Relaxed structures from a DFT study of ClF3 adsorbed on TiN(111), with a full layer of O in the places of the next N

They can include metastable forms and reference structures, such as a clean host or a free molecule. Learned potentials proposed many of the starting structures, and made any amorphous part.

A slab (ClF3N36O24Ti48), relaxed in rev-vdW-DF2 with the first 48 atoms held:
112
Lattice="10.362 0 0 -5.181 8.9737 0 0 0 30.042" pbc="T T F"
O 1.727 0 5.007
O 6.908 0 5.007
O -0.863 1.496 5.007
O 4.317 1.496 5.007
O 1.727 2.991 5.007
O 6.908 2.991 5.007
O -0.863 4.487 5.007
O 4.317 4.487 5.007
O -3.454 5.982 5.007
O 1.727 5.982 5.007
O -0.863 7.479 5.007
O 4.317 7.479 5.007
Ti 3.454 0 5.958
Ti 8.635 0 5.958
Ti 0.863 1.496 5.958
Ti 6.045 1.496 5.958
Ti -1.727 2.991 5.958
Ti 3.454 2.991 5.958
Ti 0.863 4.487 5.958
Ti 6.045 4.487 5.958
Ti -1.727 5.982 5.958
Ti 3.454 5.982 5.958
Ti -4.317 7.479 5.958
Ti 0.863 7.479 5.958
N 0 0 7.18
N 5.181 0 7.18
N 2.591 1.496 7.18
N 7.772 1.496 7.18
N 0 2.991 7.18
N 5.181 2.991 7.18
N -2.591 4.487 7.18
N 2.591 4.487 7.18
N 0 5.982 7.18
N 5.181 5.982 7.18
N -2.591 7.479 7.18
N 2.591 7.479 7.18
Ti 1.727 0 8.401
Ti 6.908 0 8.401
Ti -0.863 1.496 8.401
Ti 4.317 1.496 8.401
Ti 1.727 2.991 8.401
Ti 6.908 2.991 8.401
Ti -0.863 4.487 8.401
Ti 4.317 4.487 8.401
Ti -3.454 5.982 8.401
Ti 1.727 5.982 8.401
Ti -0.863 7.479 8.401
Ti 4.317 7.479 8.401
N 8.651 0.014 9.618
N 0.862 1.496 9.628
N 6.046 1.499 9.631
N -1.712 2.982 9.619
N 3.458 3.012 9.618
N 0.864 4.489 9.624
N 6.028 4.496 9.618
N -1.724 5.989 9.626
N 3.455 5.98 9.627
N -4.316 7.48 9.624
N 0.847 7.471 9.619
N -1.724 8.957 9.62
Ti 2.624 1.5 10.755
Ti 7.798 1.499 10.847
Ti 5.173 3.016 10.846
Ti 7.759 4.467 10.754
Ti 2.578 7.507 10.753
Ti -0.007 8.957 10.844
Ti 0.023 3.017 10.89
Ti 2.564 4.498 10.886
Ti 0.011 5.957 10.89
Ti 5.191 6.016 10.892
Ti -2.619 7.477 10.888
Ti -5.158 8.957 10.886
N 1.765 0.052 12.023
N 1.766 2.942 12.022
N -0.924 4.486 12.024
N 6.935 5.928 12.024
N 1.752 6.042 12.024
N 4.257 7.485 12.022
N 6.908 0.002 12.068
N -0.856 1.5 12.076
N 4.32 1.498 12.072
N 6.908 2.992 12.071
N 4.316 4.494 12.078
N -0.866 7.476 12.078
Ti 0.904 1.498 13.209
Ti -1.746 5.953 13.21
Ti 3.432 6.021 13.209
Ti 3.393 3.008 13.275
Ti -1.687 3.053 13.266
Ti 6.069 4.549 13.275
Ti 0.889 7.431 13.275
Ti 3.495 8.924 13.264
Ti -1.785 8.972 13.276
Ti 6.025 1.504 13.463
O 5.186 0.009 14.223
O 7.765 1.495 14.229
O 5.184 2.985 14.226
O 2.585 1.498 14.253
O -2.589 4.492 14.252
O 2.593 7.476 14.251
O 0.002 0.001 14.352
O 0.001 2.995 14.351
O 2.586 4.489 14.358
O 0 5.985 14.358
O 5.181 5.987 14.357
O -2.594 7.482 14.358
Ti 0.859 4.489 15.011
Ti -4.319 7.483 15.011
Cl 7.888 1.47 16.623
F 0.861 4.486 16.771
F -4.317 7.483 16.771
F 7.998 1.449 18.298

A slab (ClF3N36O24Ti48), relaxed in vdW-DF2 with the first 48 atoms held:
112
Lattice="10.6041 0 0 -5.3021 9.1834 0 0 0 30.744" pbc="T T F"
O 1.768 0 5.124
O 7.069 0 5.124
O -0.883 1.531 5.124
O 4.418 1.531 5.124
O 1.768 3.061 5.124
O 7.069 3.061 5.124
O -0.883 4.592 5.124
O 4.418 4.592 5.124
O -3.535 6.122 5.124
O 1.768 6.122 5.124
O -0.883 7.653 5.124
O 4.418 7.653 5.124
Ti 3.534 0 6.098
Ti 8.837 0 6.098
Ti 0.883 1.531 6.098
Ti 6.186 1.531 6.098
Ti -1.768 3.061 6.098
Ti 3.534 3.061 6.098
Ti 0.883 4.592 6.098
Ti 6.186 4.592 6.098
Ti -1.768 6.122 6.098
Ti 3.534 6.122 6.098
Ti -4.418 7.653 6.098
Ti 0.883 7.653 6.098
N 0 0 7.348
N 5.302 0 7.348
N 2.651 1.531 7.348
N 7.953 1.531 7.348
N 0 3.061 7.348
N 5.302 3.061 7.348
N -2.651 4.592 7.348
N 2.651 4.592 7.348
N 0 6.122 7.348
N 5.302 6.122 7.348
N -2.651 7.653 7.348
N 2.651 7.653 7.348
Ti 1.768 0 8.597
Ti 7.069 0 8.597
Ti -0.883 1.531 8.597
Ti 4.418 1.531 8.597
Ti 1.768 3.061 8.597
Ti 7.069 3.061 8.597
Ti -0.883 4.592 8.597
Ti 4.418 4.592 8.597
Ti -3.535 6.122 8.597
Ti 1.768 6.122 8.597
Ti -0.883 7.653 8.597
Ti 4.418 7.653 8.597
N 8.852 0.015 9.842
N -1.754 3.05 9.844
N 3.54 3.082 9.843
N 0.884 4.594 9.85
N 6.168 4.599 9.843
N -1.765 6.127 9.849
N 0.866 7.646 9.843
N -4.417 7.654 9.849
N -1.763 9.166 9.845
N 0.883 1.53 9.851
N 6.187 1.533 9.856
N 3.535 6.121 9.85
Ti 2.688 1.535 10.995
Ti 7.938 4.568 10.993
Ti 2.636 7.684 10.992
Ti 7.981 1.533 11.105
Ti 5.294 3.087 11.104
Ti -0.007 9.165 11.103
Ti 0.029 3.093 11.156
Ti 2.615 4.603 11.153
Ti 0.014 6.088 11.156
Ti 5.314 6.164 11.159
Ti -2.688 7.65 11.155
Ti -5.273 9.159 11.152
N 1.817 0.066 12.291
N 4.42 1.532 12.346
N 1.817 2.998 12.29
N 7.07 3.063 12.343
N -0.962 4.587 12.291
N 7.102 6.05 12.292
N 1.798 6.198 12.291
N 4.339 7.662 12.289
N 1.769 9.182 12.34
N -0.875 1.534 12.359
N 4.415 4.601 12.361
N -0.888 7.648 12.361
Ti 0.925 1.532 13.515
Ti -1.789 6.09 13.514
Ti 3.511 6.162 13.514
Ti -1.72 3.13 13.58
Ti 3.459 3.081 13.591
Ti 6.212 4.668 13.593
Ti 0.911 7.591 13.593
Ti 3.582 9.124 13.577
Ti -1.839 9.176 13.592
Ti 6.166 1.539 13.821
O 5.309 0.013 14.532
O 7.941 1.531 14.538
O 5.306 3.052 14.536
O 2.647 1.533 14.562
O -2.651 4.595 14.561
O 2.651 7.653 14.56
O 0.01 3.085 14.668
O 2.624 4.591 14.675
O 0.012 6.106 14.676
O 5.314 6.145 14.675
O -2.677 7.659 14.675
O 5.312 9.164 14.668
Ti 0.879 4.593 15.361
Ti -4.421 7.658 15.361
Cl 8.134 1.473 17.045
F 0.879 4.588 17.148
F -4.419 7.662 17.148
F 8.292 1.426 18.753
